Relaxed point defects in Mg6Se5S (C2/m)

Each is one defect in a periodic cell, named by the atoms that it adds and removes. Nearby atoms may have rearranged, and its site needn't be the most stable one. Unless it was free, the lattice is the bulk crystal's, which may come from another functional.

Mg in place of one Se atom (Mg25S4Se19, charge -4), loosely relaxed in r2SCAN:
48
Lattice="-5.5423 5.7593 6.2666 -5.5423 -5.7593 6.2666 7.7581 5.7593 6.2693" pbc="T T T"
Se -1.145 1.974 3.231
Mg 0.031 -0.002 4.632
Mg -3.392 -1.934 4.712
Mg -3.385 1.933 4.705
Mg -0.024 3.872 4.685
Se -2.273 0.001 6.25
Se 4.308 3.788 6.217
Se 1.105 1.862 6.261
Se -2.096 3.799 6.301
Mg -1.104 -1.875 7.792
Mg -4.55 -0.003 7.805
Mg -1.11 1.876 7.788
Mg 2.236 3.875 7.834
Mg 5.517 5.732 7.804
Mg -4.342 -4.04 7.893
Mg -4.375 4.035 7.895
Mg -1.191 5.756 7.882
S -0.135 -0.002 9.176
Se 3.378 1.984 9.281
Se -3.341 -1.931 9.389
S -6.672 -0.004 9.427
Se -3.339 1.929 9.384
Se 0.021 3.827 9.403
S 3.349 5.759 9.362
Se 0.027 7.689 9.404
Se -6.693 3.767 9.511
S -3.18 5.756 9.613
Mg -2.118 0.002 10.909
Mg 1.058 1.721 10.879
Mg 1.048 9.8 10.909
Mg -8.864 0.016 11.005
Mg -5.554 1.875 10.951
Mg -2.21 3.879 11.004
Mg 1.23 5.757 10.985
Mg -2.212 7.627 11.001
Se -4.428 -0.003 12.527
Mg 2.205 0.012 12.543
Se -1.222 1.961 12.489
Se -4.428 3.893 12.528
Se 2.218 3.857 12.529
Se -1.041 5.752 12.542
Se 2.22 7.657 12.527
Se -7.624 1.962 12.569
Mg -3.297 1.887 14.102
Mg 0.071 3.821 14.087
Mg 0.075 7.686 14.08
Mg -3.349 5.755 14.154
Se -2.17 3.781 15.56

Mg in place of one Se atom (Mg25S4Se19, charge +3, atomic moments summing to 0.3 μB), loosely relaxed in r2SCAN:
48
Lattice="-5.5423 5.7593 6.2666 -5.5423 -5.7593 6.2666 7.7581 5.7593 6.2693" pbc="T T T"
Mg 1.247 1.629 2.099
Se -1.117 1.963 3.136
Mg -3.031 -1.549 4.3
Mg -3.39 1.937 4.688
Mg -0.028 3.919 4.702
Mg 0.078 -0.002 4.765
Mg -4.85 -3.079 5.813
Se -2.315 -0.002 6.231
Se 1.118 1.928 6.299
Se -2.223 3.885 6.269
Se 4.427 3.879 6.294
Mg -1.15 -1.882 7.807
Mg -1.111 1.901 7.794
Mg 2.204 3.952 7.85
Mg 5.494 5.843 7.8
Mg -4.297 3.859 7.851
Mg -1.155 5.744 7.891
Mg -4.445 0.148 7.965
S -0.1 -0.102 9.309
Se -6.502 3.883 9.291
Se -3.399 -1.91 9.374
S -6.644 0.027 9.368
Se -3.257 1.934 9.43
S 3.293 5.844 9.392
Se -0.076 7.708 9.373
Se 3.266 2.082 9.535
Se 0.03 3.867 9.459
S -3.231 5.658 9.524
Mg 0.666 1.659 10.657
Mg 1.089 5.911 10.848
Mg -8.776 -0.002 10.907
Mg -5.538 1.904 10.919
Mg 1.005 9.622 10.931
Mg -2.248 -0.031 10.972
Mg -2.228 3.877 11.039
Mg -2.197 7.649 11.035
Se -4.487 0.05 12.539
Se 2.202 0.203 12.537
Se -7.901 2.013 12.546
Se -4.476 3.817 12.538
Se 2.211 7.669 12.525
Se -1.085 1.993 12.56
Se -1.041 5.755 12.608
Mg -3.349 1.926 14.114
Mg -3.427 5.729 14.09
Mg 0.056 7.66 14.111
Mg -0.108 3.919 14.265
Se -2.296 3.907 15.717

Mg in place of one Se atom (Mg25S4Se19, charge +1, atomic moments summing to 0.3 μB), loosely relaxed in r2SCAN:
48
Lattice="-5.5423 5.7593 6.2666 -5.5423 -5.7593 6.2666 7.7581 5.7593 6.2693" pbc="T T T"
Se -1.102 1.969 3.093
Mg -3.168 -1.789 4.504
Mg 0.068 0.005 4.708
Mg -3.357 1.888 4.682
Mg -0.018 3.907 4.658
Se -2.238 0.01 6.233
Mg -5.542 -2.186 6.272
Se 1.109 1.924 6.263
Se -2.186 3.854 6.265
Se 4.406 3.857 6.263
Se -5.54 5.713 6.263
Mg -1.109 -1.887 7.815
Mg -1.078 1.894 7.838
Mg -4.366 3.861 7.814
Mg 5.511 5.794 7.823
Mg -4.516 0.137 7.859
Mg 2.238 3.907 7.869
Mg -1.122 5.743 7.862
Mg -4.304 -4.138 8.004
Se -3.39 -1.924 9.323
S -0.052 -0.055 9.353
S -6.674 0.032 9.407
Se -3.296 1.919 9.403
Se 3.324 1.966 9.429
Se -6.582 3.863 9.36
S -3.269 5.702 9.441
S 3.351 5.789 9.391
Se -0.027 7.679 9.391
Se 0.067 3.835 9.469
Mg 0.988 1.625 10.789
Mg -2.198 -0.015 10.932
Mg 1.189 5.893 10.938
Mg -8.834 0.034 10.973
Mg -5.568 1.888 10.959
Mg -2.213 3.872 10.979
Mg -2.245 7.655 10.956
Mg 1.042 9.62 10.981
Se -4.431 0.023 12.529
Se -7.802 1.968 12.525
Se -1.058 1.973 12.538
Se -4.432 3.826 12.531
Se 2.217 7.751 12.531
Se -1.089 5.772 12.559
Mg -3.297 1.887 14.103
Mg -3.392 5.765 14.086
Mg 0.035 7.648 14.112
Mg -0.159 3.98 14.292
Se -2.285 3.862 15.702

Mg in place of one Se atom (Mg25S4Se19, charge -1, atomic moments summing to 0.3 μB), relaxed in r2SCAN:
48
Lattice="-5.5423 5.7593 6.2666 -5.5423 -5.7593 6.2666 7.7581 5.7593 6.2693" pbc="T T T"
Se -1.133 1.873 3.25
Mg -3.401 -1.778 4.461
Mg 0.007 -0.024 4.732
Mg -3.371 1.853 4.718
Mg -0.02 3.898 4.714
Se -2.273 -0.027 6.306
Se 1.109 1.895 6.264
Se -2.238 3.852 6.252
Se 4.458 3.856 6.276
Mg -1.129 1.865 7.812
Mg -4.42 3.877 7.817
Mg 2.24 3.897 7.814
Mg -1.188 5.787 7.833
Mg 5.532 5.826 7.797
Mg -1.132 -1.891 7.858
Mg -4.593 -0.021 7.95
Mg -4.38 -3.966 8.078
S 3.363 5.854 9.245
Se 3.353 1.873 9.279
Se -0.032 3.844 9.282
S -0.012 -0.044 9.354
Se -3.343 1.93 9.405
Se -6.649 3.846 9.389
S -3.313 5.714 9.44
Se 0.021 7.69 9.39
Se -3.291 -1.919 9.513
S -6.687 0.094 9.548
Mg 1.058 1.793 10.717
Mg 1.27 5.739 10.844
Mg -2.191 3.868 10.936
Mg -2.135 0.029 10.961
Mg -8.855 0.066 10.997
Mg -5.61 1.913 10.997
Mg -2.194 7.624 10.984
Mg 1.098 9.637 10.977
Se -11.082 -0.002 12.529
Se -4.431 0.034 12.531
Se -1.045 1.967 12.485
Mg 2.218 3.641 12.531
Se -4.432 3.838 12.531
Se -1.05 5.734 12.488
Se 2.217 7.709 12.532
Se -7.819 1.964 12.577
Mg -3.255 1.913 14.065
Mg -3.328 5.736 14.062
Mg 0.048 7.612 14.077
Mg 0.079 3.98 14.332
Se -2.216 3.848 15.672

One Mg vacancy (Mg47S8Se40, charge -2), relaxed in r2SCAN:
95
Lattice="-4.4344 0 12.5346 6.6502 -11.5185 0.0013 6.6502 11.5185 0.0013" pbc="T T T"
Se 3.326 -1.93 0.011
Se 9.981 -1.905 0.019
Se 6.652 0.006 0.004
Se 6.637 3.837 0.016
Se 6.646 7.674 0.005
Mg 4.46 -3.886 1.584
Mg 1.129 -1.872 1.603
Mg 7.78 -1.869 1.601
Mg 4.377 0.007 1.606
Mg 11.039 0.022 1.612
Mg 7.798 1.869 1.601
Mg 4.437 3.887 1.61
Mg 7.707 5.76 1.602
Mg 4.463 7.618 1.604
Mg 4.519 -7.618 1.67
Mg 7.667 -5.8 1.674
Mg 1.121 1.907 1.655
S 5.481 -5.654 3.043
Se 5.509 -9.661 3.089
Se 2.207 -3.833 3.142
Se 8.868 -3.829 3.139
Se 5.538 -1.91 3.141
S 2.22 -0.01 3.138
S 8.859 -0.006 3.137
Se 5.558 1.916 3.146
Se 2.283 3.839 3.094
Se 8.865 3.839 3.141
S 5.559 5.764 3.142
Se 5.536 9.584 3.143
Mg 3.476 -5.803 4.669
Mg 6.614 -3.99 4.668
Mg 3.298 -1.873 4.683
Mg 9.943 -1.87 4.685
Mg 6.713 -0.005 4.677
Mg 0.051 0.071 4.682
Mg 3.234 1.914 4.683
Mg 10.022 1.916 4.697
Mg 6.623 3.89 4.684
Mg 3.307 5.718 4.691
Mg 6.622 7.629 4.681
Se 4.386 -7.684 6.308
Se 4.436 -3.832 6.268
Se 1.111 -1.934 6.262
Se 7.762 -1.92 6.266
Se 4.443 0.001 6.259
Se 1.143 1.85 6.33
Se 7.754 1.915 6.261
Se 4.445 3.833 6.275
Se 1.139 5.81 6.318
Se 7.746 5.762 6.262
Se 4.438 7.679 6.261
Se 4.428 11.506 6.278
Mg 2.273 -7.628 7.832
Mg 5.518 -5.801 7.789
Mg 2.248 -3.901 7.843
Mg -1.074 -1.877 7.847
Mg 5.578 -1.872 7.84
Mg 2.155 0.007 7.847
Mg 8.809 0 7.849
Mg -1.071 1.921 7.784
Mg 5.569 1.87 7.849
Mg 2.194 3.874 7.786
Mg 2.236 7.606 7.837
Mg 5.484 5.758 7.852
Se 3.325 -9.61 9.413
S 3.326 -5.746 9.42
Se 0.004 -3.842 9.397
Se 6.64 -3.83 9.408
Se 3.324 -1.913 9.386
S -0.009 -0.015 9.415
S 6.654 0.001 9.401
Se 3.329 1.932 9.412
Se -0.002 3.833 9.418
Se 6.668 3.835 9.394
S 3.332 5.746 9.416
Se 3.322 9.577 9.39
Mg 4.407 -3.883 10.947
Mg -2.161 -0.007 10.94
Mg 4.494 0.011 10.947
Mg 1.072 1.865 10.947
Mg 1.161 5.758 10.944
Mg 4.403 7.611 10.948
Mg 4.407 -7.63 10.952
Mg 1.171 -5.757 10.951
Mg 1.083 -1.874 10.951
Mg 7.731 -1.871 10.953
Mg 7.735 1.869 10.959
Mg 4.404 3.885 10.951
Se 2.222 -7.681 12.532
Se 5.542 -5.747 12.524
Se 2.232 -3.832 12.525
Se -4.417 -0.004 12.529
Se -1.115 1.904 12.527
Se 5.538 1.93 12.528
Se 5.536 5.746 12.525
